Relaxed point defects in ZnLi2Rh (F-43m)

Each is one defect in a periodic cell, named by the atoms that it adds and removes. Nearby atoms may have rearranged, and its site needn't be the most stable one. Unless it was free, the lattice is the bulk crystal's, which may come from another functional.

One Li vacancy (Li31Rh16Zn16), relaxed in r2SCAN:
63
Lattice="-5.9418 5.9418 -5.9418 5.9418 5.9418 -5.9418 5.9418 -5.9418 -5.9418" pbc="T T T"
Rh 4.456 4.456 -16.252
Zn 5.957 2.956 -14.832
Zn 2.956 5.957 -14.832
Li 4.456 4.456 -13.369
Li 2.973 0.018 -11.865
Zn 5.919 0.015 -11.869
Li 0.018 2.973 -11.865
Zn 2.956 2.956 -11.906
Li 5.96 2.953 -11.885
Zn 0.015 5.919 -11.869
Li 2.953 5.96 -11.885
Rh 4.456 4.456 -10.487
Rh 1.505 1.505 -10.379
Li 4.427 1.52 -10.363
Rh 7.447 1.466 -10.418
Li 10.369 1.451 -10.433
Li 1.52 4.427 -10.363
Li 7.392 4.486 -10.363
Rh 1.466 7.447 -10.418
Li 4.486 7.392 -10.363
Li 1.451 10.369 -10.433
Zn 5.957 -2.948 -8.927
Li 0.018 0.018 -8.911
Zn 2.956 -0.023 -8.927
Li 5.96 -0.002 -8.931
Zn -0.023 2.956 -8.927
Zn 5.92 2.993 -8.891
Li 8.915 2.953 -8.931
Zn 2.993 5.92 -8.891
Zn -2.948 5.957 -8.927
Li -0.002 5.96 -8.931
Li 2.953 8.915 -8.931
Li 3.156 3.156 -8.728
Li 5.757 5.757 -8.728
Li 1.52 1.52 -7.457
Rh 4.456 -4.368 -7.427
Rh 1.485 -1.485 -7.427
Li 4.456 -1.485 -7.427
Rh 7.427 -1.485 -7.427
Rh 4.456 1.397 -7.427
Rh -1.485 1.485 -7.427
Li 7.392 1.52 -7.398
Rh -4.368 4.456 -7.427
Li -1.485 4.456 -7.427
Rh 1.397 4.456 -7.427
Rh -1.485 7.427 -7.427
Li 1.52 7.392 -7.398
Li 5.757 3.156 -6.127
Li 3.156 5.757 -6.127
Zn 0.015 0.015 -5.965
Zn 2.993 2.993 -5.964
Zn 5.92 5.92 -5.964
Zn 2.956 -2.948 -5.927
Li 2.953 -0.002 -5.923
Zn -2.948 2.956 -5.927
Li -0.002 2.953 -5.923
Rh 4.456 -1.485 -4.456
Li 4.486 1.52 -4.491
Rh -1.485 4.456 -4.456
Li 1.52 4.486 -4.491
Rh 1.466 1.466 -4.437
Li 2.953 2.953 -2.969
Li 1.451 1.451 -1.515

One Rh vacancy (Li32Rh15Zn16), relaxed in r2SCAN:
63
Lattice="-5.9418 5.9418 -5.9418 5.9418 5.9418 -5.9418 5.9418 -5.9418 -5.9418" pbc="T T T"
Rh 4.482 4.482 -16.316
Li 2.987 2.987 -14.851
Li 4.545 4.545 -13.458
Rh 4.43 1.461 -13.343
Rh 1.461 4.43 -13.343
Zn 3.065 3.065 -11.978
Li 5.939 2.987 -11.9
Zn 8.884 2.981 -11.894
Li 2.987 5.939 -11.9
Zn 5.932 5.932 -11.855
Zn 2.981 8.884 -11.894
Li 2.844 0.127 -11.757
Li 0.127 2.844 -11.757
Rh 4.43 -1.459 -10.423
Li 4.566 1.485 -10.398
Rh 7.427 1.485 -10.398
Li 10.289 1.485 -10.398
Rh -1.459 4.43 -10.423
Rh 4.43 4.43 -10.374
Li 1.485 4.566 -10.398
Rh 1.485 7.427 -10.398
Li 1.485 10.289 -10.398
Li 0.127 0.127 -9.04
Li 2.844 2.844 -9.04
Li 2.987 -2.968 -8.896
Li 5.939 -0.016 -8.896
Zn 8.884 -0.01 -8.903
Li -2.968 2.987 -8.896
Zn 5.971 2.981 -8.903
Li -0.016 5.939 -8.896
Li 5.926 5.926 -8.909
Zn 2.981 5.971 -8.903
Zn -0.01 8.884 -8.903
Zn 3.065 -0.094 -8.819
Zn -0.094 3.065 -8.819
Rh 1.461 -1.459 -7.453
Rh -1.459 1.461 -7.453
Rh 4.43 1.51 -7.453
Rh 1.51 4.43 -7.453
Li 4.368 4.368 -7.516
Rh 4.482 -4.432 -7.401
Li 7.427 1.485 -7.427
Rh -4.432 4.482 -7.401
Li 1.485 7.427 -7.427
Li 4.545 -1.574 -7.339
Li 1.485 1.485 -7.318
Li -1.574 4.545 -7.339
Zn 5.932 0.029 -5.952
Li 5.926 2.974 -5.958
Zn 5.848 5.848 -6.036
Zn 0.029 5.932 -5.952
Li 2.974 5.926 -5.958
Li 2.987 -0.016 -5.945
Li -0.016 2.987 -5.945
Zn 2.981 2.981 -5.913
Li 1.485 -1.485 -4.456
Li -1.485 1.485 -4.456
Rh 1.485 1.485 -4.456
Li 4.456 1.485 -4.456
Li 1.485 4.456 -4.456
Zn 2.981 -0.01 -3
Zn -0.01 2.981 -3
Li 1.485 1.485 -1.595

One Zn vacancy (Li32Rh16Zn15), relaxed in r2SCAN:
63
Lattice="-5.9418 5.9418 -5.9418 5.9418 5.9418 -5.9418 5.9418 -5.9418 -5.9418" pbc="T T T"
Li 4.433 4.433 -13.39
Zn 2.94 2.94 -11.945
Li 5.942 2.971 -11.884
Li 2.971 5.942 -11.884
Rh 4.439 4.439 -10.453
Li 4.436 1.508 -10.375
Rh 7.372 1.503 -10.381
Li 1.508 4.436 -10.375
Rh 1.503 7.372 -10.381
Rh 1.603 1.603 -10.281
Zn 2.94 -0.062 -8.944
Li 5.942 0 -8.913
Zn 8.944 0.062 -8.944
Zn -0.062 2.94 -8.944
Zn 5.88 3.002 -8.882
Li 0 5.942 -8.913
Zn 3.002 5.88 -8.882
Zn 0.062 8.944 -8.944
Li 0 0 -8.807
Li 3.091 3.091 -8.793
Li 4.433 -1.506 -7.45
Li 7.45 1.506 -7.45
Li -1.506 4.433 -7.45
Li 1.506 7.45 -7.45
Rh 1.503 -1.503 -7.372
Rh 7.445 -1.43 -7.445
Rh 4.439 1.43 -7.445
Rh -1.503 1.503 -7.372
Li 1.508 1.508 -7.448
Rh 1.43 4.439 -7.445
Rh -1.43 7.445 -7.445
Li 4.811 4.811 -7.072
Zn 3.002 3.002 -6.003
Zn 3.002 -3.002 -5.88
Li 5.942 -2.866 -5.942
Zn 0 0 -5.942
Li 2.971 0 -5.942
Zn 5.942 0 -5.942
Li 5.942 2.866 -5.942
Zn -3.002 3.002 -5.88
Li 0 2.971 -5.942
Li -2.866 5.942 -5.942
Zn 0 5.942 -5.942
Li 2.866 5.942 -5.942
Li 4.811 -4.811 -4.811
Li -4.811 4.811 -4.811
Rh 1.503 1.503 -4.511
Li 1.508 -1.508 -4.436
Rh 4.439 -1.43 -4.439
Li -1.508 1.508 -4.436
Li 4.433 1.506 -4.433
Rh -1.43 4.439 -4.439
Li 1.506 4.433 -4.433
Rh 4.339 4.339 -4.339
Li 3.091 -3.091 -3.091
Li 0 0 -3.076
Li -3.091 3.091 -3.091
Zn 2.94 0.062 -2.94
Zn 0.062 2.94 -2.94
Li 2.851 2.851 -2.851
Rh 1.603 -1.603 -1.603
Rh -1.603 1.603 -1.603
Li 1.131 1.131 -1.131
